Crystal record: Na2CdSiSeS3 (Cmc21)

Na2CdSiSeS3 was built from Na2CdSiSe4 (I-42m; itself a constructed crystal) by replacing 75% of the Se by S in an ordered pattern, then rearranging the S and Se atoms into a pattern of space group Cmc21.

The geometry is from HSE06 (VASP, 450 eV cutoff) under symmetry constraints. Values from r2SCAN (VASP) and the machine-learned potential PET-OMat-S follow a separate relaxation.

Computing times, on virtual CPUs of a shared Intel Xeon server
Method | k-points | One run
HSE06 (VASP) | 3×3×3 | 5 min on 16 CPUs
r2SCAN (VASP) | 4×4×4 | 3.7 min on 2 CPUs
mBJ (VASP) | 4×4×4 | 4.4 min on 2 CPUs
MN15-L (VASP) | 4×4×4 | 17 min on 6 CPUs
SOGGA11-X (VASP) | 2×2×2 | 3.7 min on 4 CPUs
PET-OMat-S | n/a | under 1 s on 1 CPU
One run is the wall time to compute the 16-atom cell from scratch, at fixed geometry with those k-points, plus any analysis of its bands, orbitals and charges, which differs between methods. Semilocal runs correct the energies, forces and stresses of HSE06 (VASP) for a coarse k-mesh, and a single run's time leaves them out.

The formation energy's elemental references include the S8 molecule. The HSE06 k-mesh is coarse, which can put its gap about 0.05 eV off.

The crystal is orthorhombic, Cmc21 (No. 36), with a = 10.258 Å, b = 10.529 Å, c = 6.507 Å. Its sites are Na 8b (0.2317, 0.4767, 0.024); Si 4a (0, 0.7413, 0.005); S 8b (0.3337, 0.2367, 0.200), 4a (0, 0.4114, 0.289); Se 4a (0, 0.0762, 0.310); Cd 4a (0, 0.2345, 0.996).

Property | HSE06 | r2SCAN | PET-OMat-S
Band gap (eV) | 3.27 | 2.79 | n/a
Formation energy (eV/atom) | −0.949 | −1.029 | −0.862
Volume per atom (Å³) | 21.96 | 21.69 | 22.58
Bulk modulus (GPa) | n/a | n/a | 26
Harmonic-mean electron mass (m_e) | n/a | 0.313 | n/a
Harmonic-mean hole mass (m_e) | n/a | 1.22 | n/a

In HSE06 the gap is direct in this ordered cell; the valence edge is mainly Se p and S p. SOGGA11-X typically makes a semiconductor's gap 1.6 eV too wide. The hybrid SOGGA11-X in the program VASP disagrees on the band gap, giving 5.13 eV.

At 0 K, PET-OMat-S finds no imaginary vibration in a supercell of 32 atoms.